Relaxed structures: amorphous Fe69Nb17Si14

A learned potential made each cell by melting and quenching, and DFT then relaxed it at 0 K.

A cell of the glass, with its volume free (Fe67Nb16Si14), relaxed in r2SCAN:
97
Lattice="10.7692 0 0 0 10.7692 0 0 0 10.7692" pbc="T T T"
Fe 1.198 6.425 0.164
Nb 8.925 6.722 0.257
Fe 6.825 8.202 0.366
Si 2.946 1.091 0.502
Fe 2.697 8.854 0.46
Si 5.26 4.22 0.623
Fe 0.875 10.655 0.569
Fe 5.023 10.678 0.595
Nb 2.627 4.175 0.656
Fe 7.852 4.24 0.684
Fe 4.046 6.735 0.901
Fe 7.338 10.309 1.246
Fe 9.373 1.582 1.267
Fe 6.379 6.144 1.519
Fe 6.677 2.028 1.597
Fe 1.221 2.089 1.645
Fe 9.548 9.482 1.583
Nb 10.468 4.438 1.815
Fe 5.202 8.556 2.077
Si 0.993 8.69 2.164
Fe 2.932 10.311 2.435
Nb 4.099 2.356 2.534
Fe 1.658 6.041 2.465
Fe 10.152 7.02 2.527
Fe 7.842 7.992 2.514
Fe 4.05 5.175 2.676
Fe 6.222 4.088 2.838
Fe 0.277 0.141 2.877
Fe 8.283 5.548 2.853
Fe 5.751 10.709 3.031
Fe 8.365 3.061 3.116
Fe 3.036 7.776 3.099
Fe 1.969 3.72 3.308
Nb 8.302 0.417 3.534
Si 10.517 2.365 3.462
Nb 5.886 6.48 4.132
Fe 9.966 9.05 4.086
Fe 1.801 1.42 4.315
Fe 6.055 2.064 4.3
Si 3.969 0.416 4.375
Fe 10.439 4.984 4.363
Si 0.843 7.19 4.426
Fe 7.02 9.111 4.385
Fe 1.651 9.586 4.494
Fe 2.741 5.707 4.755
Fe 4.714 4.256 4.91
Nb 4.455 8.679 4.888
Nb 7.602 4.209 5.121
Nb 8.55 7.051 5.052
Fe 10.398 0.597 5.201
Si 1.452 3.653 5.573
Fe 8.062 1.571 5.746
Fe 3.64 2.269 5.654
Fe 10.008 2.932 5.694
Fe 2.405 7.906 6.063
Nb 6.036 10.721 6.117
Fe 8.667 9.677 6.359
Fe 10.554 7.667 6.513
Fe 6.507 7.893 6.615
Fe 9.551 5.279 6.686
Si 0.526 9.891 6.717
Nb 3.046 10.494 6.728
Fe 1.283 5.807 6.786
Nb 4.325 6.245 6.933
Nb 5.762 2.916 7.021
Fe 1.383 1.692 7.09
Fe 6.849 5.436 7.139
Fe 2.959 4.003 7.192
Si 8.399 3.235 7.494
Fe 9.857 1.071 7.674
Fe 4.571 8.68 7.722
Fe 0.113 3.634 7.903
Fe 8.425 7.227 7.886
Fe 7.52 1.056 8.034
Si 3.667 1.891 8.095
Fe 9.896 9.011 8.446
Nb 1.852 8.103 8.52
Fe 5.327 0.287 8.602
Fe 10.601 6.404 8.8
Nb 7.178 9.312 8.895
Fe 0.932 10.615 8.935
Si 1.854 5.038 9.014
Fe 8.623 4.994 9.041
Fe 4.258 4.226 9.123
Fe 6.638 3.485 9.41
Fe 3.58 6.558 9.438
Fe 3.236 10.495 9.381
Fe 2.036 2.614 9.478
Nb 6.189 6.248 9.52
Fe 8.783 2.585 9.747
Si 0.053 1.755 10.036
Si 4.744 8.604 10.036
Si 6.972 1.034 10.238
Fe 10.694 4.203 10.238
Fe 9.243 10.651 10.158
Fe 4.737 2.135 10.27
Fe 0.092 8.521 10.551

A cell of the glass, with its volume free (Fe71Nb18Si14), relaxed in r2SCAN:
103
Lattice="11.0186 0 0 0 11.0186 0 0 0 11.0186" pbc="T T T"
Nb 10.928 6.33 0.006
Fe 2.657 2.872 0.34
Fe 8.289 0.2 0.404
Nb 1.502 0.415 0.362
Fe 6.817 4.215 0.37
Si 2.478 5.314 0.438
Si 4.156 9.375 0.45
Si 5.094 2.424 0.826
Nb 8.222 6.636 0.911
Fe 9.316 3.963 0.952
Fe 10.349 9.798 1.043
Fe 10.204 1.524 1.129
Fe 0.624 3.978 1.099
Fe 1.645 8.779 1.131
Fe 3.665 7.235 1.567
Nb 5.999 0.186 1.744
Si 7.851 2.205 1.743
Fe 8.092 9.238 1.791
Fe 4.059 4.289 1.897
Fe 5.844 8.535 1.924
Fe 3.453 1.371 2.083
Fe 5.799 6.008 2.11
Fe 1.367 6.447 2.057
Si 1.248 2.155 2.437
Fe 10.136 5.522 2.644
Fe 3.572 9.986 2.671
Fe 8.963 0.198 2.842
Fe 10.451 8.1 2.781
Fe 5.804 2.776 2.987
Nb 7.811 4.605 3.126
Fe 9.961 2.763 3.178
Nb 0.653 10.673 3.192
Fe 7.711 7.502 3.306
Fe 1.143 4.345 3.422
Si 2.04 8.28 3.475
Fe 3.043 5.779 3.738
Fe 4.756 0.767 4.003
Nb 4.707 7.599 3.996
Fe 3.287 3.253 4.119
Si 5.285 4.738 4.171
Nb 6.483 9.682 4.227
Si 2.561 0.935 4.304
Fe 7.189 1.199 4.296
Fe 0.642 6.483 4.404
Fe 9.182 9.557 4.638
Si 9.305 6.666 4.72
Fe 0.879 2.436 4.841
Fe 3.282 9.839 5.144
Fe 6.743 6.352 5.178
Fe 0.407 8.737 5.228
Fe 7.833 3.309 5.297
Nb 10.222 4.256 5.42
Nb 9.549 1.174 5.457
Fe 5.275 2.562 5.461
Fe 2.539 7.377 5.657
Fe 4.346 5.828 5.98
Fe 5.333 0.236 6.142
Nb 0.906 0.086 6.156
Nb 1.888 4.832 6.22
Fe 8.117 8.029 6.235
Fe 2.966 2.154 6.415
Fe 6.215 4.286 6.629
Fe 10.8 6.915 6.633
Nb 5.157 8.639 6.65
Si 7.593 10.344 6.602
Fe 7.251 1.717 7.22
Fe 0.615 2.632 7.242
Nb 8.319 5.646 7.19
Nb 2.009 8.853 7.575
Fe 9.05 3.272 7.688
Nb 9.947 9.491 7.665
Fe 3.455 10.982 7.728
Fe 4.055 4.219 7.776
Fe 5.81 6.408 7.85
Fe 9.831 1.108 7.938
Fe 4.942 1.982 7.98
Fe 3.381 6.615 8.041
Fe 10.826 4.885 8.105
Fe 5.8 10.727 8.373
Fe 7.236 8.533 8.502
Si 1.001 6.74 8.636
Fe 1.102 0.328 8.661
Si 2.611 2.164 8.924
Fe 6.688 3.9 8.91
Fe 9.573 7.126 8.864
Fe 8.064 10.991 8.955
Fe 4.564 8.676 9.115
Fe 2.073 4.634 9.229
Fe 7.344 6.325 9.583
Nb 0.073 2.87 9.827
Si 9.013 4.714 9.759
Fe 4.499 3.341 9.915
Fe 0.372 8.897 9.907
Fe 2.561 9.881 9.851
Si 10.223 0.132 10.06
Fe 6.418 1.517 10.054
Fe 8.607 2.282 10.087
Fe 4.194 0.591 10.308
Nb 4.798 5.688 10.269
Fe 2.562 7.432 10.29
Fe 8.793 8.916 10.338
Fe 6.422 9.971 10.559
Fe 6.004 7.725 10.83

A cell of the glass, with its volume free (Fe67Nb16Si14), relaxed in r2SCAN:
97
Lattice="10.7779 0 0 0 10.7779 0 0 0 10.7779" pbc="T T T"
Nb 9.962 1.43 0.118
Fe 6.692 5.45 0.071
Nb 2.163 6.252 0.159
Si 1.346 10.44 0.182
Fe 1.798 3.445 0.68
Fe 3.373 9.034 0.721
Fe 6.082 8.389 0.825
Fe 4.446 4.356 0.925
Fe 7.941 9.982 0.895
Fe 3.196 0.796 1.073
Fe 4.374 6.786 1.142
Fe 0.851 8.335 1.207
Fe 7.618 1.532 1.269
Fe 10.342 4.068 1.375
Fe 5.204 2.035 1.67
Fe 8.604 5.595 1.659
Fe 6.973 3.768 1.808
Fe 9.189 8.089 1.897
Fe 10.332 10.319 1.918
Fe 1.033 1.486 2.075
Si 0.226 6.222 2.316
Fe 2.588 5.037 2.382
Fe 6.408 6.395 2.432
Fe 6.013 10.663 2.38
Si 3.107 2.755 2.503
Fe 2.027 9.971 2.737
Fe 2.345 7.39 2.78
Si 7.116 8.686 3.08
Nb 9.449 2.392 3.259
Si 0.906 3.744 3.316
Fe 5.062 3.83 3.317
Nb 4.501 8.698 3.291
Fe 8.452 10.622 3.314
Si 4.296 6.077 3.576
Fe 0.041 8.31 3.701
Nb 4.025 0.815 3.934
Nb 6.774 2.013 3.944
Fe 8.457 6.944 3.862
Fe 7.425 4.716 3.964
Fe 9.771 5.032 4.142
Fe 0.08 10.701 4.211
Fe 1.669 1.741 4.441
Fe 1.243 5.929 4.62
Nb 3.059 3.957 4.944
Fe 2.159 8.676 4.924
Fe 6.117 7.391 4.958
Nb 6.422 10.233 5.217
Fe 8.598 8.905 5.345
Fe 8.873 0.926 5.446
Fe 5.589 5.056 5.426
Fe 0.153 3.382 5.581
Si 9.963 6.985 5.639
Fe 3.413 6.626 5.717
Fe 8.272 3.5 5.814
Fe 5.253 2.806 5.884
Fe 2.234 10.762 6.027
Si 0.235 1.126 6.25
Fe 0.015 9.353 6.244
Fe 7.784 6.133 6.325
Fe 4.455 0.657 6.399
Fe 4.394 9.001 6.371
Fe 1.107 7.144 6.761
Fe 7.056 1.587 6.925
Fe 1.652 4.804 6.916
Fe 9.895 5.02 7.019
Si 6.845 8.395 7.119
Fe 5.252 6.565 7.246
Nb 2.33 2.292 7.371
Fe 4.107 4.378 7.42
Fe 8.472 10.342 7.448
Si 2.325 8.926 7.457
Nb 9.568 2.471 7.943
Fe 5.913 10.452 7.983
Nb 6.789 4.159 8.089
Fe 2.957 6.566 8.169
Nb 9.44 7.802 8.158
Si 5.096 2.002 8.278
Nb 0.361 10.648 8.447
Fe 0.59 5.956 8.742
Fe 6.893 6.795 8.89
Nb 3.254 0.026 8.975
Nb 4.634 8.299 9.229
Fe 2.391 4.258 9.259
Fe 8.892 5.415 9.29
Fe 7.742 1.085 9.366
Fe 7.372 9.269 9.387
Fe 4.675 5.499 9.537
Fe 1.354 8.327 9.519
Fe 1.405 1.875 9.787
Si 0.028 3.946 9.815
Fe 3.804 2.512 10.164
Si 6.158 2.96 10.441
Fe 9.912 9.291 10.392
Nb 5.552 0.157 10.593
Fe 8.458 3.472 10.597
Si 8.191 7.467 10.652
Fe 10.361 6.647 10.774

A cell of the glass, with its volume free (Fe71Nb18Si14), relaxed in r2SCAN:
103
Lattice="10.9992 0 0 0 10.9992 0 0 0 10.9992" pbc="T T T"
Fe 9.664 1.193 0.158
Fe 7.593 6.981 0.218
Nb 10.58 3.796 0.327
Fe 6.553 4.719 0.256
Fe 7.948 2.912 0.447
Nb 8.813 9.488 0.402
Fe 0.359 10.543 0.419
Fe 2.688 0.274 0.463
Fe 9.951 6.79 0.743
Si 6.251 10.388 0.736
Nb 4.19 4.387 0.848
Fe 2.112 8.851 0.913
Fe 5.565 1.856 0.984
Fe 1.291 6.226 1.08
Fe 1.98 3.546 1.476
Fe 3.741 7.181 1.475
Fe 6.161 8.187 1.626
Fe 7.751 0.856 1.694
Fe 0.6 1.649 1.866
Fe 10.968 8.665 1.94
Nb 8.601 5.181 1.978
Fe 3.352 1.76 2.121
Fe 5.641 5.947 2.33
Si 9.329 2.483 2.389
Nb 4.11 9.991 2.364
Fe 8.673 7.921 2.61
Fe 6.917 3.265 2.664
Fe 9.932 10.939 2.727
Fe 0.063 4.163 2.832
Fe 1.558 10.613 2.847
Fe 7.079 9.943 3.018
Si 10.948 6.6 3.228
Fe 2.056 7.991 3.155
Fe 5.709 1.109 3.327
Nb 2.555 5.493 3.289
Fe 4.585 7.789 3.719
Nb 4.526 3.386 3.806
Fe 1.861 2.771 3.957
Si 7.106 5.395 4.026
Si 3.479 0.75 4.281
Fe 9.013 4.006 4.319
Nb 8.021 1.171 4.43
Fe 10.619 2.068 4.364
Fe 0.159 9.094 4.392
Si 8.906 9.459 4.431
Fe 6.913 7.837 4.497
Si 5.316 10.066 4.747
Fe 9.143 6.676 4.875
Fe 2.791 9.332 4.956
Fe 0.241 4.794 5.139
Fe 1.322 0.414 5.196
Fe 6.728 3.271 5.206
Fe 5.168 5.88 5.242
Si 3.055 6.901 5.383
Fe 2.616 4.469 5.575
Fe 0.737 7.18 5.66
Fe 5.435 1.337 5.849
Fe 7.327 9.923 5.95
Fe 3.075 2.144 6.074
Fe 4.825 8.326 6.206
Nb 9.963 0.167 6.256
Fe 7.396 5.324 6.288
Fe 0.705 2.782 6.407
Nb 9.129 3.028 6.645
Fe 9.623 8.483 6.623
Fe 4.617 4.072 6.729
Si 0.996 9.539 6.727
Fe 3.594 10.618 6.878
Nb 7.04 7.704 7.349
Fe 7.558 1.092 7.383
Nb 9.709 5.737 7.377
Fe 2.677 8.037 7.352
Fe 6.557 3.185 7.56
Nb 1.708 5.487 7.635
Si 4.472 6.365 7.665
Fe 5.913 10.374 7.709
Nb 1.48 0.917 7.949
Fe 4.514 1.864 8.011
Fe 2.529 3.202 8.165
Fe 0.399 7.766 8.194
Si 8.261 9.9 8.286
Fe 4.617 8.556 8.649
Si 9.89 1.333 8.668
Fe 10.972 3.555 8.757
Nb 6.794 5.438 8.795
Fe 10.516 10.045 8.918
Fe 8.454 3.11 9.172
Fe 4.278 4.524 9.203
Fe 9.106 7.716 9.251
Nb 2.171 9.673 9.302
Nb 4.697 0.155 9.737
Fe 5.943 2.767 9.815
Fe 0.147 5.94 9.755
Fe 6.666 8.904 9.839
Nb 2.73 6.949 9.936
Fe 7.441 0.694 9.956
Fe 8.915 5.231 10.143
Si 1.933 4.357 10.185
Fe 1.012 1.765 10.305
Fe 3.396 2.34 10.381
Si 0.239 8.273 10.496
Fe 5.275 6.733 10.555
Fe 4.317 9.027 10.988
